Relaxed structures from a DFT study of Mo(NH)(OH)Cl2 adsorbed on Mo/N-terminated β-Mo2N(001)

They can include metastable forms and reference structures, such as a clean host or a free molecule. Learned potentials proposed many of the starting structures, and made any amorphous part.

A slab (Cl2H2Mo73N37O), relaxed in rev-vdW-DF2 with the first 72 atoms held:
115
Lattice="12.0037 0 0 -3.0009 9.0027 0 0 0 25" pbc="T T F"
Mo 1.511 1.5 6
Mo 7.512 1.5 6
Mo -1.49 4.501 6
Mo 4.511 4.501 6
Mo 1.51 7.502 6
Mo 7.512 7.502 6
N 0.01 0 6.094
N 6.012 0 6.094
N 3.011 3.001 6.094
N 9.013 3.001 6.094
N 0.01 6.002 6.094
N 6.012 6.002 6.094
Mo 4.511 1.5 6.188
Mo 10.513 1.5 6.188
Mo 1.511 4.501 6.188
Mo 7.512 4.501 6.188
Mo -1.49 7.502 6.188
Mo 4.511 7.502 6.188
Mo 3.011 0 7.997
Mo 9.013 0 7.997
Mo 0.01 3.001 7.997
Mo 6.012 3.001 7.997
Mo 3.011 6.002 7.997
Mo 9.013 6.002 7.997
N 1.511 1.5 8.091
N 7.512 1.5 8.091
N -1.49 4.501 8.091
N 4.511 4.501 8.091
N 1.51 7.502 8.091
N 7.512 7.502 8.091
Mo 0.01 0 8.185
Mo 6.012 0 8.185
Mo 3.011 3.001 8.185
Mo 9.013 3.001 8.185
Mo 0.01 6.002 8.185
Mo 6.012 6.002 8.185
Mo 4.511 1.5 9.993
Mo 10.513 1.5 9.993
Mo 1.511 4.501 9.993
Mo 7.512 4.501 9.993
Mo -1.49 7.502 9.993
Mo 4.511 7.502 9.993
N 3.011 0 10.088
N 9.013 0 10.088
N 0.01 3.001 10.088
N 6.012 3.001 10.088
N 3.011 6.002 10.088
N 9.013 6.002 10.088
Mo 1.511 1.5 10.182
Mo 7.512 1.5 10.182
Mo -1.49 4.501 10.182
Mo 4.511 4.501 10.182
Mo 1.51 7.502 10.182
Mo 7.512 7.502 10.182
Mo 0.01 0 11.99
Mo 6.012 0 11.99
Mo 3.011 3.001 11.99
Mo 9.013 3.001 11.99
Mo 0.01 6.002 11.99
Mo 6.012 6.002 11.99
N 4.511 1.5 12.084
N 10.513 1.5 12.084
N 1.511 4.501 12.084
N 7.512 4.501 12.084
N -1.49 7.502 12.084
N 4.511 7.502 12.084
Mo 3.011 0 12.178
Mo 9.013 0 12.178
Mo 0.01 3.001 12.178
Mo 6.012 3.001 12.178
Mo 3.011 6.002 12.178
Mo 9.013 6.002 12.178
N 6.005 0.012 14.044
N 9.025 2.991 14.045
N 6.015 6.002 14.037
Mo 7.49 1.502 14.101
N 3 3.022 14.053
N 0.013 6.006 14.057
Mo 7.511 7.475 14.129
N -2.986 9.001 14.052
Mo 1.506 1.502 14.158
Mo 4.503 1.52 14.248
Mo 10.557 1.533 14.245
Mo -1.482 4.491 14.155
Mo 4.511 4.541 14.168
Mo 1.535 7.512 14.159
Mo 4.503 7.49 14.244
Mo 1.482 4.483 14.255
Mo 7.505 4.481 14.252
Mo -1.491 7.5 14.262
Mo 0.035 0.017 16.045
Mo 0.007 2.994 15.973
Mo 2.996 2.961 16.042
Mo 6.016 2.998 15.958
Mo 9.025 3.037 16.036
Mo -0.033 5.984 16.049
Mo 9.026 6 15.97
Mo -0.007 8.995 15.974
Mo 3.021 6.02 16.096
Mo 5.94 6.046 16.136
Mo 3.047 8.94 16.117
Mo 5.999 8.986 16.09
N 7.501 1.553 16.203
N 7.581 7.461 16.237
N 4.506 4.442 16.277
N 1.436 7.504 16.256
N 1.499 1.504 16.359
N -1.48 4.482 16.357
Mo 4.578 7.594 18.081
N 5.925 8.886 18.104
O 5.923 6.031 18.242
Cl 5.817 0.215 18.574
H 5.486 5.22 18.571
Cl 2.89 5.854 18.598
H 9.453 0.357 18.847

A slab (Cl2H2Mo73N37O), relaxed in rev-vdW-DF2 with the first 72 atoms held:
115
Lattice="12.0037 0 0 -3.0009 9.0027 0 0 0 25" pbc="T T F"
Mo 1.511 1.5 6
Mo 7.512 1.5 6
Mo -1.49 4.501 6
Mo 4.511 4.501 6
Mo 1.51 7.502 6
Mo 7.512 7.502 6
N 0.01 0 6.094
N 6.012 0 6.094
N 3.011 3.001 6.094
N 9.013 3.001 6.094
N 0.01 6.002 6.094
N 6.012 6.002 6.094
Mo 4.511 1.5 6.189
Mo 10.513 1.5 6.189
Mo 1.511 4.501 6.189
Mo 7.512 4.501 6.189
Mo -1.49 7.502 6.189
Mo 4.511 7.502 6.189
Mo 3.011 0 7.997
Mo 9.013 0 7.997
Mo 0.01 3.001 7.997
Mo 6.012 3.001 7.997
Mo 3.011 6.002 7.997
Mo 9.013 6.002 7.997
N 1.511 1.5 8.091
N 7.512 1.5 8.091
N -1.49 4.501 8.091
N 4.511 4.501 8.091
N 1.51 7.502 8.091
N 7.512 7.502 8.091
Mo 0.01 0 8.185
Mo 6.012 0 8.185
Mo 3.011 3.001 8.185
Mo 9.013 3.001 8.185
Mo 0.01 6.002 8.185
Mo 6.012 6.002 8.185
Mo 4.511 1.5 9.993
Mo 10.513 1.5 9.993
Mo 1.511 4.501 9.993
Mo 7.512 4.501 9.993
Mo -1.49 7.502 9.993
Mo 4.511 7.502 9.993
N 3.011 0 10.088
N 9.013 0 10.088
N 0.01 3.001 10.088
N 6.012 3.001 10.088
N 3.011 6.002 10.088
N 9.013 6.002 10.088
Mo 1.511 1.5 10.182
Mo 7.512 1.5 10.182
Mo -1.49 4.501 10.182
Mo 4.511 4.501 10.182
Mo 1.51 7.502 10.182
Mo 7.512 7.502 10.182
Mo 0.01 0 11.99
Mo 6.012 0 11.99
Mo 3.011 3.001 11.99
Mo 9.013 3.001 11.99
Mo 0.01 6.002 11.99
Mo 6.012 6.002 11.99
N 4.511 1.5 12.084
N 10.513 1.5 12.084
N 1.511 4.501 12.084
N 7.512 4.501 12.084
N -1.49 7.502 12.084
N 4.511 7.502 12.084
Mo 3.011 0 12.178
Mo 9.013 0 12.178
Mo 0.01 3.001 12.178
Mo 6.012 3.001 12.178
Mo 3.011 6.002 12.178
Mo 9.013 6.002 12.178
N -0.002 0.01 14.049
N 3.011 2.999 14.029
N 0.004 6.009 14.048
N 6.013 6 14.05
Mo 1.524 1.522 14.138
N 9.015 3.005 14.054
Mo 4.492 4.489 14.127
N 3.023 8.99 14.051
Mo 7.521 1.496 14.156
Mo -1.471 4.511 14.158
Mo 1.503 7.476 14.152
Mo 4.543 7.53 14.246
Mo 7.507 7.502 14.157
Mo 4.508 1.48 14.25
Mo 10.482 1.482 14.252
Mo 1.515 4.496 14.255
Mo 7.517 4.51 14.258
Mo -1.491 7.522 14.253
Mo 3.009 0.013 15.966
Mo 6.012 0.042 16.038
Mo 9.014 0.007 15.969
Mo 6.02 3.009 15.968
Mo 8.951 2.986 16.049
Mo 6.049 6.023 16.044
Mo 8.999 5.999 15.976
Mo 8.996 8.969 16.037
Mo 0.029 3.044 16.084
Mo 0.059 5.971 16.125
Mo 2.998 5.98 16.082
Mo 2.96 3.035 16.17
N 4.574 4.497 16.223
N 1.485 1.448 16.256
N 10.44 4.509 16.257
N 1.506 7.566 16.251
N 7.51 1.486 16.36
N 7.502 7.516 16.356
Mo 1.57 4.45 18.102
O 0.015 3.114 18.204
N 2.861 3.098 18.183
H -0.812 3.541 18.504
Cl -0.186 6.144 18.615
Cl 3.175 6.209 18.556
H 3.276 2.607 18.983

A slab (Cl2H2Mo73N37O), relaxed in rev-vdW-DF2 with the first 72 atoms held:
115
Lattice="12.0037 0 0 -3.0009 9.0027 0 0 0 25" pbc="T T F"
Mo 1.511 1.5 6
Mo 7.512 1.5 6
Mo -1.49 4.501 6
Mo 4.511 4.501 6
Mo 1.51 7.502 6
Mo 7.512 7.502 6
N 0.01 0 6.094
N 6.012 0 6.094
N 3.011 3.001 6.094
N 9.013 3.001 6.094
N 0.01 6.002 6.094
N 6.012 6.002 6.094
Mo 4.511 1.5 6.189
Mo 10.513 1.5 6.189
Mo 1.511 4.501 6.189
Mo 7.512 4.501 6.189
Mo -1.49 7.502 6.189
Mo 4.511 7.502 6.189
Mo 3.011 0 7.997
Mo 9.013 0 7.997
Mo 0.01 3.001 7.997
Mo 6.012 3.001 7.997
Mo 3.011 6.002 7.997
Mo 9.013 6.002 7.997
N 1.511 1.5 8.091
N 7.512 1.5 8.091
N -1.49 4.501 8.091
N 4.511 4.501 8.091
N 1.51 7.502 8.091
N 7.512 7.502 8.091
Mo 0.01 0 8.185
Mo 6.012 0 8.185
Mo 3.011 3.001 8.185
Mo 9.013 3.001 8.185
Mo 0.01 6.002 8.185
Mo 6.012 6.002 8.185
Mo 4.511 1.5 9.993
Mo 10.513 1.5 9.993
Mo 1.511 4.501 9.993
Mo 7.512 4.501 9.993
Mo -1.49 7.502 9.993
Mo 4.511 7.502 9.993
N 3.011 0 10.088
N 9.013 0 10.088
N 0.01 3.001 10.088
N 6.012 3.001 10.088
N 3.011 6.002 10.088
N 9.013 6.002 10.088
Mo 1.511 1.5 10.182
Mo 7.512 1.5 10.182
Mo -1.49 4.501 10.182
Mo 4.511 4.501 10.182
Mo 1.51 7.502 10.182
Mo 7.512 7.502 10.182
Mo 0.01 0 11.99
Mo 6.012 0 11.99
Mo 3.011 3.001 11.99
Mo 9.013 3.001 11.99
Mo 0.01 6.002 11.99
Mo 6.012 6.002 11.99
N 4.511 1.5 12.084
N 10.513 1.5 12.084
N 1.511 4.501 12.084
N 7.512 4.501 12.084
N -1.49 7.502 12.084
N 4.511 7.502 12.084
Mo 3.011 0 12.178
Mo 9.013 0 12.178
Mo 0.01 3.001 12.178
Mo 6.012 3.001 12.178
Mo 3.011 6.002 12.178
Mo 9.013 6.002 12.178
N 0.009 0.007 14.043
N 3.026 2.989 14.048
N 9.002 3.011 14.048
N 0.013 5.997 14.038
N 3.013 9.001 14.047
Mo 1.5 1.477 14.146
Mo -1.482 4.53 14.142
N 6.017 6.007 14.056
Mo 1.494 7.489 14.119
Mo 4.546 1.529 14.245
Mo 7.503 1.506 14.152
Mo 4.518 4.5 14.159
Mo 7.542 7.515 14.162
Mo 10.516 1.514 14.255
Mo 1.511 4.483 14.253
Mo 7.482 4.481 14.252
Mo -1.494 7.495 14.259
Mo 4.509 7.502 14.254
Mo 6.055 0.018 16.041
Mo 8.995 0.001 15.97
Mo 0.009 3.004 15.964
Mo 3.012 3.041 16.037
Mo 6.01 3.005 15.967
Mo 9.011 2.954 16.036
Mo 3.015 6.007 15.97
Mo 5.962 5.997 16.047
Mo 9.018 6.023 16.074
Mo -0.002 8.984 16.059
N 1.502 1.557 16.248
N 10.493 4.451 16.249
Mo -0.057 6.047 16.184
N 1.573 7.501 16.214
Mo -2.937 8.941 16.155
N 7.441 7.52 16.264
N 7.503 1.517 16.353
N 4.513 4.492 16.358
Mo -1.379 7.481 18.099
N -0.132 6.085 18.22
O -2.899 8.93 18.257
Cl 3.188 0.246 18.531
Cl 8.814 5.925 18.573
H 8.271 8.666 18.687
H 0.184 5.431 18.944
